Relaxed structures: Fm-3m CaSe(100) on Fd-3m ZnAl2O4(100)

2 cells of CaSe(100) on 1 of ZnAl2O4(100), with [010] along [011]; the film is strained by −3.7% and −3.7% in the plane and +1.2% along its normal. The learned potential PET-MAD placed the film on the substrate, for up to three pairs of terminations. DFT then relaxed up to 6 Å on each side of the interface, with the rest of the substrate held and the rest of the film rigid, and the same atoms of each slab alone.

The interface (18 Al, 14 Ca, 36 O, 14 Se and 9 Zn atoms), relaxed in r2SCAN+rVV10:
91
Lattice="5.7 0 0 0 5.7 0 0 0 51.84" pbc="T T F"
O 1.222 3.282 6.581
O 4.199 5.044 7.073
Al 5.586 4.091 7.162
Zn 2.373 2.898 7.968
Al 4.188 5.674 8.795
O 5.65 1.139 8.876
O 0.074 4.367 8.936
O 2.756 1.27 9.002
Al 1.321 0.015 9.222
O 2.735 4.435 9.162
Zn 5.686 2.701 10.004
O 4.08 0.008 10.865
O 1.575 0.033 11.009
Al 2.866 1.433 11.027
Al 2.852 4.278 11.027
O 1.579 2.838 11.135
O 4.114 2.848 11.127
Zn 5.621 0 12.041
O 2.85 1.587 12.926
O 2.85 4.113 12.926
Al 1.425 2.85 13.041
Al 4.275 2.85 13.041
O 0 1.587 13.155
O 0 4.113 13.155
Zn 2.85 0 14.048
O 1.263 2.85 14.941
O 4.437 2.85 14.941
Al 0 1.425 15.056
Al 0 4.275 15.056
O 1.263 0 15.17
O 4.437 0 15.17
Zn 2.85 2.85 16.064
O 0 1.263 16.957
O 0 4.437 16.957
Al 1.425 0 17.071
Al 4.275 0 17.071
O 2.85 1.263 17.186
O 2.85 4.437 17.186
Zn 0 2.85 18.079
O 1.587 0 18.972
O 4.113 0 18.972
Al 2.85 1.425 19.086
Al 2.85 4.275 19.086
O 1.587 2.85 19.201
O 4.113 2.85 19.201
Zn 5.698 5.63 20.086
O 2.855 1.577 20.996
O 2.85 4.116 21.005
O 5.693 1.581 21.12
Al 1.431 2.852 21.099
Al 4.271 2.862 21.094
O 0.007 4.08 21.256
Zn 2.915 5.689 22.164
Al 5.672 1.321 22.91
O 1.266 2.747 22.989
O 4.436 2.769 23.066
O 4.534 5.665 23.165
O 1.272 0.043 23.287
Al 5.677 4.22 23.265
Zn 2.831 2.427 24.109
O 0.414 4.187 25.04
Al 1.502 5.548 25.121
O 2.752 1.011 25.291
Se 2.955 3.953 27.108
Se 0.245 0.937 27.226
Ca 0.082 3.766 27.182
Ca 3.129 1.113 27.419
Se 0.156 3.834 30.239
Ca 3.005 3.882 30.222
Ca 0.201 0.983 30.254
Se 3.047 1.028 30.324
Se 0.176 1.006 33.251
Ca 3.026 1.006 33.251
Ca 0.176 3.856 33.251
Se 3.026 3.856 33.251
Ca 0.176 1.006 36.248
Se 3.026 1.006 36.248
Se 0.176 3.856 36.248
Ca 3.026 3.856 36.248
Se 0.176 1.006 39.245
Ca 3.026 1.006 39.245
Ca 0.176 3.856 39.245
Se 3.026 3.856 39.245
Se 3.028 1.009 42.212
Se 0.178 3.859 42.212
Ca 0.18 1.009 42.253
Ca 3.03 3.859 42.253
Ca 3.029 1.01 45.141
Ca 0.179 3.86 45.141
Se 0.18 1.01 45.271
Se 3.03 3.86 45.271

The strained slab of Fm-3m CaSe(100) alone (14 Ca and 14 Se atoms), relaxed in r2SCAN+rVV10:
28
Lattice="5.7 0 0 0 5.7 0 0 0 32" pbc="T T F"
Se 0.167 1.014 6.98
Se 3.017 3.864 6.98
Ca 3.017 1.014 7.108
Ca 0.167 3.864 7.108
Ca 0.166 1.012 9.99
Se 3.015 1.013 10.034
Se 0.165 3.863 10.034
Ca 3.016 3.862 9.99
Se 0.165 1.011 12.999
Ca 3.015 1.011 12.999
Ca 0.165 3.861 12.999
Se 3.015 3.861 12.999
Ca 0.165 1.011 15.996
Se 3.015 1.011 15.996
Se 0.165 3.861 15.996
Ca 3.015 3.861 15.996
Se 0.165 1.011 18.993
Ca 3.015 1.011 18.993
Ca 0.165 3.861 18.993
Se 3.015 3.861 18.993
Ca 0.169 1.014 22.001
Se 3.017 1.014 21.961
Se 0.167 3.864 21.961
Ca 3.018 3.864 22.001
Ca 3.018 1.015 24.89
Ca 0.168 3.865 24.89
Se 0.169 1.015 25.02
Se 3.019 3.865 25.02
